Relaxed surfaces of MgBi2Te4 (Cmc21)

Miller indices refer to the conventional cell with roughly a = 4.3 Å, b = 14.4 Å, c = 15.0 Å. A slab's termination, or an adsorbate's site, needn't be the most stable one. Unless it was free, the lattice is the bulk crystal's, which may come from another functional.

A (001) slab (4 Bi, 2 Mg and 8 Te atoms), relaxed in r2SCAN+rVV10 with the first 6 atoms held:
14
Lattice="4.3403 0 0 2.1701 7.1763 0 0 0 27.3403" pbc="T T F"
Te 2.17 0.156 10.627
Bi 4.34 2.374 11.791
Te 2.17 4.319 12.613
Te 4.34 0.722 14.727
Bi 4.34 5.902 15.405
Te 2.17 3.686 16.55
Te 2.17 6.468 7.128
Bi 2.17 1.179 7.93
Te 4.34 3.529 9.063
Mg 2.17 5.352 9.831
Mg 4.34 1.728 17.432
Te 4.34 6.996 18.112
Bi 2.17 4.66 19.272
Te 4.34 2.776 20.111

A (130) slab (16 Bi, 8 Mg and 32 Te atoms), relaxed in r2SCAN+rVV10 with the first 26 atoms held:
56
Lattice="9.6894 0 0 0 14.9946 0 0 0 26.3481" pbc="T T F"
Bi 4.371 5.446 10.711
Te 1.272 6.591 10.829
Mg 8.12 7.452 11.182
Te 1.74 2.654 11.254
Te 5.199 8.166 11.462
Bi 8.532 1.832 11.555
Bi 2.099 9.33 11.579
Te 5.431 0.668 11.672
Te 8.89 10.152 11.88
Mg 2.51 14.949 11.952
Te 9.358 14.089 12.305
Bi 6.259 12.943 12.423
Te 3.322 12.266 12.689
Te 4.392 4.769 13.659
Bi 1.455 5.446 13.925
Te 8.045 6.591 14.043
Mg 5.204 7.452 14.396
Te 8.514 2.654 14.468
Te 2.283 8.166 14.676
Bi 5.615 1.832 14.769
Bi 8.872 9.33 14.793
Te 2.515 0.668 14.886
Te 5.973 10.152 15.094
Mg 9.283 14.949 15.167
Te 6.442 14.089 15.519
Bi 3.342 12.943 15.637
Te 0.608 4.86 7.05
Bi 7.527 5.336 7.708
Te 4.232 6.589 7.655
Mg 1.447 7.333 8.104
Te 4.686 2.75 8.218
Te 8.146 8.113 8.281
Te 8.29 0.784 8.427
Bi 1.883 2.052 8.387
Bi 5.08 9.156 8.627
Te 2.152 10.095 8.684
Mg 5.454 0.119 8.912
Te 2.594 14.211 9.061
Bi 9.276 13.275 9.405
Te 6.302 12.353 9.465
Te 7.343 4.756 10.606
Te 0.371 12.253 15.742
Te 1.411 4.855 16.883
Bi 8.127 5.778 16.943
Te 5.12 6.713 17.287
Mg 2.26 7.616 17.436
Bi 2.634 1.658 17.721
Te 5.562 2.597 17.664
Te 9.113 8.281 17.921
Bi 5.831 9.55 17.961
Te 9.257 0.616 18.067
Te 3.028 10.247 18.13
Mg 6.267 14.831 18.245
Bi 0.187 12.834 18.64
Te 3.481 14.086 18.693
Te 7.106 12.357 19.299

A (131) slab (16 Bi, 8 Mg and 32 Te atoms), relaxed in r2SCAN+rVV10 with the first 21 atoms held:
56
Lattice="9.6894 0 0 2.9163 15.3353 0 0 0 26.421" pbc="T T F"
Bi 9.175 12.14 10.878
Te 6.239 11.421 10.996
Te 2.585 13.284 11.003
Te 1.272 5.589 11.131
Mg 8.12 6.357 11.656
Te 5.199 6.996 12.08
Bi 2.099 8.109 12.438
Te 8.89 8.85 12.905
Te 4.392 3.213 13.516
Te 8.514 0.976 13.864
Bi 1.455 3.82 13.918
Te 5.431 14.282 13.857
Bi 5.615 0.11 13.986
Bi 6.259 11.466 14.021
Mg 12.199 13.526 13.981
Te 3.322 10.747 14.139
Te 9.358 12.61 14.146
Te 8.045 4.915 14.274
Mg 5.204 5.683 14.799
Te 2.283 6.322 15.223
Bi 8.872 7.435 15.581
Te 10.344 4.7 7.015
Te 5.497 14.106 7.527
Te 8.166 0.437 7.571
Bi 7.572 5.05 7.748
Bi 1.749 1.691 7.794
Te 4.571 2.419 7.87
Te 9.133 12.155 7.869
Te 4.247 6.242 7.997
Bi 11.943 13.076 8.024
Mg 8.257 14.962 7.988
Mg 1.45 6.879 8.632
Te 8.183 7.625 8.905
Bi 5.131 8.531 9.549
Te 2.196 9.47 9.727
Mg 5.447 14.124 10.336
Te 7.338 3.864 10.448
Bi 4.342 4.355 10.483
Te 1.669 1.58 10.73
Bi 8.442 0.826 10.805
Te 8.285 14.935 10.825
Te 5.99 8.234 15.868
Te 1.446 2.616 16.681
Bi 5.454 14.597 16.823
Bi 8.213 3.448 16.888
Te 5.458 0.245 16.98
Mg 9.123 12.759 16.952
Te 12.064 13.5 17.021
Bi 2.967 10.597 17.1
Te 6.347 11.891 17.245
Te 9.839 10.031 17.37
Te 5.132 4.439 17.529
Mg 2.237 5.248 17.828
Te 9.107 5.71 18.379
Bi 5.76 7.049 18.571
Te 3.021 7.675 19.054

A (012) slab (16 Bi, 8 Mg and 32 Te atoms), relaxed in r2SCAN+rVV10 with the first 31 atoms held:
56
Lattice="4.3403 0 0 0 32.3857 0 0 0 31.0283" pbc="T T F"
Bi 0 14.219 12.077
Mg 2.17 10.549 12.423
Bi 0 7.035 12.706
Te 0 23.276 13.659
Bi 2.17 25.38 13.83
Te 0 27.885 13.825
Te 0 19.124 13.875
Te 0 11.969 13.97
Te 2.17 15.653 14.118
Mg 2.17 29.966 14.107
Bi 2.17 2.128 14.22
Te 0 32.019 14.209
Te 2.17 8.378 14.335
Te 0 4.211 14.544
Bi 2.17 20.58 15.4
Mg 0 16.91 15.746
Bi 2.17 13.396 16.029
Te 2.17 29.637 16.981
Te 2.17 1.86 17.148
Te 2.17 25.485 17.198
Bi 0 31.741 17.153
Te 2.17 18.33 17.293
Mg 0 3.941 17.43
Te 0 22.014 17.441
Te 2.17 5.994 17.532
Bi 0 8.489 17.543
Te 0 14.739 17.658
Te 2.17 10.572 17.866
Bi 0 26.941 18.723
Mg 2.17 23.27 19.069
Bi 0 19.757 19.351
Te 0 6.641 7.095
Te 2.17 3.076 7.352
Mg 0 4.342 8.818
Bi 2.17 7.741 8.832
Bi 2.17 0.938 9.182
Te 2.17 25.681 10.119
Te 2.17 12.83 10.524
Te 2.17 5.479 10.674
Te 0 9.308 10.839
Te 0 1.931 10.924
Bi 0 28.251 10.946
Mg 0 24.413 11.165
Te 2.17 30.282 11.188
Te 0 3.562 20.248
Bi 2.17 5.682 20.402
Te 0 8.218 20.439
Te 0 24.802 20.539
Te 0 12.485 20.747
Mg 2.17 10.481 20.78
Bi 2.17 15.221 20.953
Te 2.17 21.093 20.964
Te 0 17.22 21.442
Te 2.17 10.03 23.558
Bi 0 12.238 23.606
Te 2.17 14.575 23.782
